Tetragonal Ti2Mo2Rh from first principles

This crystal was modelled from Ti2Mo2Ru (I4/mmm; itself a constructed crystal) by replacing Ru by Rh.

Method
Our DFT code relaxed the cell in r2SCAN, with our DFT code's soft PAW datasets, plane waves to 500 eV, Gaussian smearing of 0.1 eV. A copy was also relaxed with PBEsol (our DFT code).

Computing times, on virtual CPUs of a shared AMD EPYC server
Method | k-points | One run
r2SCAN (our DFT code) | 13×13×13 | 90 s on 1 CPU
PBEsol (our DFT code) | 13×13×13 | 53 s on 1 CPU
rSCAN (VASP) | 13×13×13 | not given
rMS-RPBEl (VASP) | 13×13×13 | not given
HSE06 (our DFT code) | 11×11×11 | 38 s on 12 CPUs
HSEsol (our DFT code) | 11×11×11 | 43 s on 12 CPUs
One run is the wall time to compute the 5-atom cell from scratch, at fixed geometry with those k-points, plus any analysis of its bands, orbitals and charges, which differs between methods.

The plasma energy is the unscreened one, from the bands' slopes on the Fermi surface, which was sampled on a fine grid of its own, and not on the k-mesh. It is not the plasmon's energy, which is shifted by transitions between bands. Among metals that have been measured, Drude fits to optical data mostly come within 10% of such values for simple and noble metals. They are up to about 40% lower for transition metals and their compounds, and lower still for strongly correlated ones. The mean over directions is a root mean square, and can be far from the value in any one direction: here the values in the basal plane and along c differ by a factor of up to 1.9. The resistivity is only the part that phonons cause in a perfect, ordered crystal, by the Boltzmann equation with harmonic phonons and no thermal expansion. In tests, half of 74 compounds measured 1.1 to 2 times r2SCAN's value, or 1.2 to 2.1 times PBEsol's, in part from their defects. A quarter measured more, carbides often several times as much, and a few about a third less than was computed. The mean over directions is the inverse of the mean conductivity, and is near a polycrystal's value.

Structure
data_Ti2Mo2Rh
_symmetry_space_group_name_H-M 'I4/mmm'
_symmetry_Int_Tables_number 139
_cell_length_a 3.116
_cell_length_b 3.116
_cell_length_c 15.732
_cell_angle_alpha 90
_cell_angle_beta 90
_cell_angle_gamma 90
loop_
_atom_site_label
_atom_site_fract_x
_atom_site_fract_y
_atom_site_fract_z
Ti1 0 0 0.4009
Mo1 0 0 0.2021
Rh1 0 0 0

Stability
At 0 K, r2SCAN finds no imaginary vibration in a supercell of 320 atoms.

Properties
Method | Formation energy (eV/atom) | Volume per atom (Å³) | Resistivity from phonons at 300 K (mean over directions), in μΩ cm | Drude plasma energy (mean over directions), in eV
r2SCAN | −0.506 | 15.27 | 13.0 | 3.84
PBEsol | −0.480 | 14.95 | 14.0 | 3.98

It has no band gap in r2SCAN, and the states at the Fermi level are mainly Ti d and Mo d. It has none in HSE06 or HSEsol either.